Relaxed point defects in SrBiO3 (P21/c)

Each is one defect in a periodic cell, named by the atoms that it adds and removes. Nearby atoms may have rearranged, and its site needn't be the most stable one. Unless it was free, the lattice is the bulk crystal's, which may come from another functional.

One interstitial Li atom (Bi12LiO36Sr12), relaxed in r2SCAN with the lattice free:
61
Lattice="-5.9335 6.1894 -0.0225 -5.9348 0.0387 -8.5286 5.9344 -12.4576 17.1194" pbc="T T T"
Bi -5.929 0.046 -8.491
O -5.059 0.43 -6.535
O -9.491 3.294 -6.303
O -7.771 1.332 -4.751
Bi -5.906 0.046 -4.307
Bi -8.907 3.074 -4.26
O -4.066 -1.318 -3.812
O -4.702 1.914 -3.799
Sr -3.035 0.343 -2.177
O -8.32 2.872 -2.235
Sr -5.873 3.472 -2.182
O -6.553 -0.242 -2.1
O -4.875 1.8 -0.564
O -4.205 -1.134 -0.492
Bi -5.935 0.052 -0.067
Bi -3.016 -3.076 0.028
O -7.001 -1.762 0.406
O -7.712 1.15 0.362
O -1.669 1.224 0.523
O -1.089 -1.681 0.637
O -5.364 0.258 1.949
Sr -2.935 -6.527 2.107
Sr -6.102 -3.425 2.087
Sr -2.932 -0.305 2.112
Sr -6.029 2.74 2.131
O -3.678 -2.826 2.255
O -1.335 -8.087 3.742
O -1.877 -4.859 3.704
O -1.292 -1.918 3.805
Bi -2.98 -3.107 4.242
Bi -0.079 -6.251 4.29
O -4.67 1.848 4.697
O -4.122 -1.409 4.831
O -4.629 -4.324 4.851
O -2.218 -3.407 6.248
Sr 0.187 -2.737 6.337
O -0.699 -6.501 6.401
Sr -3.06 0.342 6.364
Sr 0.061 -8.99 6.501
Sr -3.097 -5.892 6.485
O -4.242 -7.447 8.109
O 1.74 -7.347 8.064
O -4.785 -4.441 8.148
O 1.096 -4.278 8.097
Bi -2.844 -2.903 8.279
Bi -0.077 -6.161 8.534
O -1.197 -8.044 9.053
O -1.932 -4.951 9.053
Li -3.795 -4.639 9.837
Sr -0.21 -9.603 10.718
O 0.566 -5.958 10.698
O 2.279 -9.139 10.777
Sr -2.694 -6.788 10.82
O -1.877 -4.907 12.323
O -1.262 -8.168 12.452
Bi 2.928 -9.343 12.801
Bi 0.054 -6.184 12.846
O 1.827 -7.585 13.328
O 3.577 -9.595 14.829
O -0.616 -6.482 15.13
Bi 2.944 -9.36 17.064
